Relaxed structures from a DFT study of a free-standing (100) film of 6 cation layers cut from β (C2/m) Ga2O3; indexed on a 12.2 × 3.0 × 5.8 Å cell, 2×1 cell, with 1 H2O taken up on each face per 35 Å² cell

They can include metastable forms, forms that only their symmetry keeps from distorting, and reference structures, such as a clean host or a free molecule. Many lattices were held, and may come from another functional. Learned potentials proposed many of the starting structures, and made any amorphous part.

A film (24 Ga, 4 H and 38 O atoms), relaxed in r2SCAN+rVV10:
66
Lattice="6.0842 0 0 0 5.8131 0 0 0 33.9" pbc="T T F"
O 0.002 3.204 7.02
H 0.769 3.801 7.068
H 5.321 3.802 7.069
O 1.551 1.614 8.979
O 4.539 1.614 8.979
O 1.563 4.162 8.977
O 4.527 4.162 8.977
Ga 0.003 2.838 9.133
Ga 3.045 2.876 9.275
Ga 1.535 5.794 9.882
Ga 4.555 5.794 9.882
O 0.003 5.805 10.924
O 3.045 0 10.953
O 0.004 2.87 11.078
O 3.046 2.87 11.154
Ga 1.505 2.896 12.144
Ga 4.588 2.896 12.144
Ga 0.003 5.719 12.88
Ga 3.045 5.71 12.888
O 1.517 4.509 13.01
O 4.574 4.509 13.01
O 1.516 1.282 13.068
O 4.575 1.282 13.068
O 0.003 0.122 14.905
O 3.045 0.118 14.898
O 0.003 2.723 14.969
O 3.045 2.719 14.969
Ga 1.522 1.501 15.074
Ga 4.568 1.501 15.074
Ga 0.003 4.331 15.856
Ga 3.045 4.327 15.857
O 1.524 4.367 16.897
O 4.566 4.367 16.897
O 1.524 1.388 17.005
O 4.567 1.388 17.005
Ga 0.003 1.427 18.044
Ga 3.045 1.423 18.045
Ga 1.526 4.253 18.828
Ga 4.565 4.253 18.828
O 0.004 3.035 18.933
O 3.046 3.032 18.933
O 0.004 5.636 19.003
O 3.046 5.632 18.997
O 1.534 4.471 20.833
O 4.559 4.471 20.833
O 1.533 1.244 20.89
O 4.56 1.244 20.891
Ga 0.004 0.044 21.013
Ga 3.046 0.035 21.021
Ga 1.548 2.856 21.756
Ga 4.549 2.856 21.757
O 0.007 2.878 22.747
O 3.048 2.878 22.823
O 0.005 5.748 22.947
O 3.047 5.755 22.976
Ga 1.516 5.764 24.018
Ga 4.579 5.764 24.018
Ga 0.005 2.867 24.625
Ga 3.047 2.907 24.768
O 1.487 1.583 24.923
O 4.608 1.582 24.923
O 1.499 4.131 24.921
O 4.596 4.13 24.921
H 2.287 1.937 26.834
H 3.82 1.937 26.823
O 3.053 2.534 26.88
